Relaxed structures from a DFT study of Nb on Si's site in Si (Fd-3m)

They can include metastable forms and reference structures, such as a clean host or a free molecule. Learned potentials proposed many of the starting structures, and made any amorphous part.

A periodic cell (NbSi255, charge -1, net moment 2 μB), relaxed in r2SCAN:
256
Lattice="-10.8885 10.8885 10.8885 10.8885 -10.8885 10.8885 10.8885 10.8885 -10.8885" pbc="T T T"
Si 9.53 9.528 -9.526
Si 8.169 10.889 -8.166
Si 6.808 9.527 -6.805
Si 12.166 9.445 -6.722
Si 5.442 5.443 -5.444
Si 10.886 5.445 -5.442
Si 13.604 8.14 -5.418
Si 8.166 8.165 -5.442
Si 5.446 10.888 -5.444
Si 10.862 10.883 -5.418
Si 4.083 4.085 -4.083
Si 9.527 4.083 -4.083
Si 14.972 4.083 -4.082
Si 6.804 6.805 -4.083
Si 12.254 6.783 -4.06
Si 4.083 9.529 -4.084
Si 9.504 9.533 -4.06
Si 6.805 12.25 -4.082
Si 5.441 2.719 -2.72
Si 10.888 2.721 -2.721
Si 16.331 2.722 -2.723
Si 8.164 5.443 -2.72
Si 13.609 5.427 -2.705
Si 5.442 8.167 -2.721
Si 10.886 8.165 -2.722
Si 2.722 10.889 -2.722
Si 8.149 10.888 -2.705
Si 5.443 13.609 -2.723
Si 4.082 1.36 -1.358
Si 9.527 1.362 -1.362
Si 14.972 1.36 -1.36
Si 6.803 4.081 -1.359
Si 4.083 6.805 -1.362
Si 9.527 6.805 -1.36
Si 1.362 9.527 -1.36
Si 4.081 12.25 -1.36
Si 4.077 17.671 -1.383
Si 12.249 4.072 -1.35
Si 6.794 9.528 -1.35
Si 10.886 0 0.001
Si 16.334 0 0.001
Si 2.716 2.748 -0.026
Si 8.164 2.719 0.003
Si 13.61 2.715 0.007
Si 5.441 5.442 0.003
Si 10.888 5.443 0.001
Si 2.721 8.164 0.001
Si 8.165 8.167 0.001
Si 0.006 10.888 0.007
Si 5.437 10.889 0.007
Si 2.722 13.613 0.001
Si 0.002 16.335 0.003
Si 2.727 19.029 -0.026
Si 1.278 1.444 1.278
Si 9.524 -1.361 1.361
Si 14.973 -1.358 1.364
Si 6.802 1.36 1.362
Si 12.247 1.358 1.364
Si 17.696 1.361 1.361
Si 4.082 4.08 1.362
Si 9.527 4.085 1.361
Si 14.972 4.082 1.363
Si 1.36 6.803 1.361
Si 6.806 6.805 1.361
Si 12.25 6.806 1.361
Si -1.361 9.527 1.363
Si 4.079 9.526 1.364
Si 9.528 9.529 1.361
Si 1.364 12.251 1.364
Si 6.804 12.25 1.363
Si 4.083 14.974 1.361
Si 1.361 17.697 1.362
Si 10.886 -2.722 2.722
Si 16.334 -2.722 2.723
Nb 2.722 0 2.722
Si 8.163 0 2.722
Si 13.61 0 2.722
Si -0.027 2.748 2.717
Si 5.47 2.748 2.728
Si 10.886 2.722 2.723
Si 16.334 2.722 2.722
Si 2.722 5.441 2.722
Si 13.61 5.444 2.722
Si 8.183 5.461 2.723
Si 0 8.164 2.722
Si 5.443 8.164 2.723
Si 10.895 8.173 2.722
Si -2.723 10.889 2.722
Si 2.722 10.889 2.722
Si 8.166 10.889 2.722
Si 0 13.613 2.723
Si 5.443 13.613 2.722
Si 2.722 16.336 2.722
Si -0.027 19.029 2.728
Si 4.082 -4.08 4.083
Si 9.527 -4.084 4.084
Si 14.972 -4.082 4.082
Si 6.802 -1.36 4.083
Si 12.247 -1.358 4.08
Si -1.358 1.36 4.083
Si 9.524 1.361 4.084
Si 14.973 1.358 4.08
Si -4.084 4.085 4.084
Si 1.361 4.08 4.083
Si 6.827 4.106 4.078
Si 12.248 4.082 4.082
Si -1.363 6.805 4.084
Si 4.083 6.803 4.084
Si 9.538 6.816 4.083
Si -4.085 9.529 4.084
Si 1.364 9.526 4.08
Si 6.804 9.527 4.082
Si -1.361 12.25 4.082
Si 4.08 12.251 4.08
Si 1.36 14.974 4.084
Si -1.384 17.671 4.078
Si 4.166 1.444 4.166
Si 5.441 -5.442 5.442
Si 10.888 -5.443 5.443
Si 8.164 -2.719 5.442
Si 13.61 -2.715 5.437
Si 10.886 0 5.444
Si -2.721 2.719 5.442
Si 8.165 2.724 5.446
Si 13.61 2.715 5.437
Si -5.445 5.443 5.443
Si 0.002 5.442 5.442
Si 5.445 5.444 5.446
Si 10.889 5.445 5.444
Si -2.722 8.167 5.443
Si 2.722 8.164 5.444
Si 8.167 8.168 5.444
Si -5.445 10.888 5.447
Si 0.006 10.889 5.437
Si 5.437 10.888 5.437
Si -2.724 13.609 5.444
Si 2.721 13.613 5.444
Si 5.47 0.006 5.471
Si 2.727 2.748 5.471
Si 9.527 -6.805 6.805
Si 6.803 -4.081 6.804
Si 12.249 -4.072 6.795
Si 4.082 -1.36 6.802
Si 9.527 -1.362 6.807
Si 1.361 1.36 6.802
Si 6.827 1.356 6.828
Si 12.248 1.36 6.805
Si -1.36 4.081 6.804
Si 4.077 4.106 6.828
Si 9.527 4.083 6.806
Si 14.971 4.072 6.795
Si -4.084 6.805 6.805
Si 1.36 6.805 6.807
Si 6.805 6.806 6.806
Si 12.248 6.804 6.806
Si -6.806 9.527 6.808
Si -1.351 9.528 6.795
Si 4.081 9.527 6.805
Si 9.526 9.527 6.806
Si 6.794 12.249 6.795
Si -4.082 12.25 6.806
Si 1.362 12.25 6.805
Si 13.609 -5.427 8.15
Si 13.611 5.427 8.15
Si -2.706 10.888 8.15
Si 8.149 10.889 8.15
Si 10.886 -8.165 8.167
Si 8.164 -5.443 8.165
Si 5.441 -2.719 8.165
Si 10.888 -2.721 8.166
Si 2.722 0 8.163
Si 8.183 0.001 8.183
Si 0.002 2.719 8.165
Si 5.445 2.724 8.166
Si 10.889 2.722 8.168
Si -2.721 5.443 8.165
Si 8.167 5.446 8.168
Si 2.722 5.461 8.183
Si -5.443 8.165 8.167
Si 0.001 8.167 8.166
Si 5.443 8.168 8.168
Si 10.891 8.169 8.169
Si -8.167 10.889 8.17
Si 2.722 10.889 8.167
Si 6.804 -6.805 9.528
Si 12.254 -6.783 9.505
Si 4.083 -4.084 9.528
Si 9.527 -4.083 9.528
Si 1.36 -1.361 9.525
Si 6.806 -1.362 9.528
Si -1.363 1.362 9.528
Si 4.083 1.361 9.525
Si 9.538 1.361 9.539
Si -4.084 4.083 9.528
Si 1.36 4.085 9.528
Si 6.805 4.083 9.528
Si 12.248 4.083 9.526
Si -1.361 6.805 9.528
Si 4.082 6.816 9.539
Si 9.529 6.807 9.53
Si -9.527 9.528 9.531
Si -4.061 9.533 9.505
Si 1.36 9.529 9.529
Si 6.805 9.527 9.526
Si 9.504 12.244 9.505
Si 8.166 -8.165 10.887
Si 5.442 -5.443 10.889
Si 10.886 -5.445 10.887
Si 2.721 -2.722 10.887
Si 8.165 -2.721 10.889
Si 0 0 10.887
Si 5.443 0 10.887
Si -2.722 2.721 10.889
Si 2.722 2.722 10.887
Si 8.167 2.722 10.89
Si -5.443 5.445 10.887
Si 0.001 5.443 10.889
Si 5.443 5.445 10.89
Si -2.723 8.165 10.887
Si 2.721 8.173 10.896
Si 8.168 8.169 10.892
Si -5.419 10.883 10.863
Si 10.862 10.894 10.863
Si 4.08 -1.358 12.248
Si 1.364 1.358 12.248
Si 6.804 1.36 12.249
Si 4.081 4.082 12.249
Si 9.526 4.083 12.249
Si 6.805 6.804 12.249
Si -6.723 9.444 12.167
Si 9.504 -6.783 12.255
Si 6.794 -4.072 12.25
Si -1.351 4.072 12.25
Si -4.061 6.783 12.255
Si 1.36 6.806 12.251
Si 8.149 -5.427 13.61
Si 5.437 -2.715 13.611
Si 2.722 0 13.611
Si 0.006 2.715 13.611
Si 5.437 2.715 13.61
Si -2.706 5.427 13.61
Si 2.722 5.444 13.611
Si 8.149 5.427 13.612
Si -5.419 8.14 13.605
Si 4.081 -4.082 14.973
Si 1.364 -1.358 14.974
Si -1.361 1.36 14.973
Si 4.079 1.358 14.974
Si -4.082 4.083 14.973
Si 1.362 4.082 14.973
Si 6.794 4.072 14.971
Si 2.722 -2.722 16.335
Si 0 0 16.335
Si -2.724 2.722 16.332
Si 2.721 2.722 16.335
Si 1.36 1.361 17.697
